Relaxed structures from a DFT study of these cases:
- bulk wurtzite GaN; stress-free
- bulk rutile IrO2; stress-free
- a shorted capacitor of wurtzite GaN (0001) between O-ended IrO2(101) electrodes; 8 cation planes thick, rutile IrO2 strained to fit the film, single domain

They can include metastable forms, forms that only their symmetry keeps from distorting, and reference structures, such as a clean host or a free molecule. Many lattices were held, and may come from another functional. Learned potentials proposed many of the starting structures, and made any amorphous part.

A periodic stack of film and electrode (64 Ga, 24 Ir, 64 N and 48 O atoms), relaxed in r2SCAN+rVV10 with its third lattice vector free:
200
Lattice="0 5.5101 0 -12.7251 0 0 3.5116 -1.1378 31.479" pbc="T T T"
Ga -9.911 5.336 0.176
Ga -11.03 2.694 0.262
Ga -6.664 5.1 0.261
N -3.127 0.061 1.912
N 0.04 0.054 1.877
N -7.996 2.671 1.925
N -1.526 2.834 1.869
N -4.752 2.856 1.907
N -9.616 -0.072 2.082
N -6.43 -0.058 2.091
N -11.131 2.726 2.13
Ga -4.765 0.951 2.45
Ga -1.556 0.983 2.531
Ga -3.146 3.743 2.544
Ga 0.001 3.75 2.604
Ga -11.17 0.888 2.732
Ga -8.016 0.869 2.682
Ga -9.517 3.621 2.714
Ga -6.365 3.598 2.655
N -4.773 0.928 4.468
N -1.57 0.951 4.501
N -3.165 3.689 4.506
N -11.139 0.917 4.644
N -7.969 0.909 4.604
N -6.371 3.643 4.58
N -9.524 3.657 4.631
N 0.008 3.709 4.552
Ga -3.177 0.028 5.13
Ga -6.337 -0.001 5.172
Ga -0.026 0.019 5.232
Ga -4.745 2.744 5.163
Ga -11.146 2.77 5.235
Ga -1.586 2.776 5.174
Ga -9.545 -0.012 5.262
Ga -7.939 2.735 5.264
N -6.347 -0.002 7.126
N -3.171 0.011 7.094
N -4.756 2.755 7.116
N -1.58 2.761 7.124
N -9.538 -0.004 7.191
N -0.005 0.005 7.165
N -7.942 2.748 7.188
N -11.134 2.763 7.17
Ga -11.136 0.922 7.804
Ga -7.932 0.905 7.808
Ga -4.756 0.919 7.766
Ga -1.598 0.93 7.785
Ga -9.536 3.665 7.819
Ga -6.34 3.674 7.784
Ga -3.171 3.687 7.753
Ga -0.002 3.678 7.803
N -11.133 0.919 9.741
N -7.941 0.916 9.745
N -4.762 0.921 9.716
N -1.589 0.922 9.729
N -6.351 3.677 9.728
N -3.172 3.68 9.703
N 0.003 3.673 9.743
N -9.539 3.669 9.755
Ga -9.54 0.003 10.376
Ga -6.348 0.002 10.376
Ga -3.177 -0.003 10.367
Ga 0.003 0.002 10.381
Ga -11.133 2.751 10.391
Ga -7.939 2.757 10.383
Ga -4.756 2.761 10.357
Ga -1.595 2.758 10.374
N -9.545 0.001 12.314
N -6.355 -0.002 12.323
N -3.179 -0.014 12.314
N 0.008 -0.007 12.326
N -11.131 2.742 12.332
N -1.596 2.748 12.32
N -7.943 2.753 12.328
N -4.758 2.756 12.299
Ga -4.761 0.928 12.947
Ga -11.127 0.907 12.989
Ga -7.958 0.909 12.962
Ga -1.589 0.906 12.958
Ga -9.543 3.68 12.953
Ga -6.341 3.665 12.96
Ga -3.182 3.664 12.983
Ga -0.001 3.66 12.961
N -7.969 0.905 14.908
N -4.76 0.937 14.884
N -1.589 0.893 14.896
N 1.601 0.9 14.947
N 0.003 3.646 14.899
N -9.544 3.69 14.89
N -6.333 3.662 14.905
N -3.184 3.658 14.941
Ga -6.34 0.01 15.5
Ga -0.01 -0.037 15.549
Ga -1.576 2.72 15.55
Ga -7.96 2.765 15.5
Ga -9.538 -0.024 15.618
Ga -3.194 0.009 15.555
Ga -4.767 2.732 15.615
Ga 1.612 2.763 15.556
N -6.341 0.03 17.408
N -7.97 2.785 17.409
N -0.01 -0.068 17.488
N -3.219 0.017 17.473
N -1.582 2.686 17.49
N 1.63 2.773 17.475
N -9.537 -0.017 17.657
N -4.778 2.738 17.65
Ga 1.525 0.943 18.034
Ga -7.903 0.964 18.013
Ga -6.41 3.72 18.015
Ga -3.119 3.695 18.034
Ga -1.587 0.851 18.197
Ga -0.003 3.609 18.194
Ga -4.779 0.848 18.369
Ga -9.532 3.601 18.37
O -7.482 1.42 19.815
O -6.824 4.178 19.818
O 1.165 1.432 19.867
O -3.289 1.515 19.922
O -2.785 4.2 19.869
O 1.676 4.251 19.923
Ir -1.895 0.326 20.603
Ir -8.258 3.092 20.649
Ir 0.274 3.069 20.605
Ir -6.051 0.342 20.658
Ir -10.314 0.285 20.849
Ir -4.014 3.055 20.867
O -1.077 1.902 21.478
O -0.55 4.656 21.465
O -9.508 1.937 21.597
O -8.979 4.633 21.646
O -4.82 4.697 21.63
O -5.327 1.876 21.661
O 1.597 0.477 22.617
O -3.215 3.244 22.641
O -2.701 0.446 22.68
O -6.985 0.538 22.687
O 1.06 3.187 22.663
O -7.309 3.289 22.682
Ir 0.248 -0.709 23.364
Ir -1.883 2.047 23.387
Ir 2.414 2.093 23.44
Ir -8.173 -0.689 23.486
Ir -4.029 -0.656 23.486
Ir -6.13 2.07 23.511
O -0.54 0.92 24.205
O -1.097 3.682 24.214
O -9.029 0.898 24.325
O -9.479 3.641 24.303
O -4.863 0.88 24.369
O -5.273 3.638 24.383
O 1.061 -0.556 25.2
O -2.698 2.19 25.24
O 1.608 2.213 25.247
O -7.392 -0.512 25.323
O -3.233 -0.539 25.298
O -6.909 2.25 25.343
Ir 0.258 1.055 26.027
Ir -8.228 1.081 26.148
Ir -1.881 3.799 26.052
Ir 2.386 3.828 26.087
Ir -4.019 1.071 26.167
Ir -6.097 3.839 26.206
O -1.119 -0.062 26.803
O -0.494 2.693 26.809
O -9.607 -0.039 26.889
O -9.032 2.687 26.955
O -4.801 2.675 27.048
O -5.305 -0.07 27.071
O 1.027 1.215 27.876
O -2.624 3.892 27.935
O 1.582 3.978 27.889
O -7.48 1.246 28.017
O -3.212 1.173 27.98
O -6.938 4.006 28.01
Ir -1.827 0.006 28.716
Ir 0.231 2.809 28.706
Ir 2.335 0.083 28.759
Ir -8.278 2.851 28.828
Ir -6.221 0.11 28.902
Ir -3.912 2.749 28.9
O -0.285 -0.963 29.336
O -1.067 1.619 29.388
O -9.114 4.417 29.438
O 3.077 1.724 29.637
O -4.705 -0.974 29.677
O -5.335 1.689 29.828
N -2.213 -0.352 30.546
N 1.956 -0.098 30.832
N -7.269 0.098 30.763
N -3.011 2.369 30.827
N 0.547 2.717 30.794
N -7.773 3.086 30.867
N -4.705 -0.735 31.109
Ga -9.036 -0.915 31.339
Ga 0.433 -1.011 31.385
N -1.308 -0.08 31.426
Ga -4.393 1.21 31.441
Ga 1.985 1.691 31.356
Ga -1.145 1.865 31.35
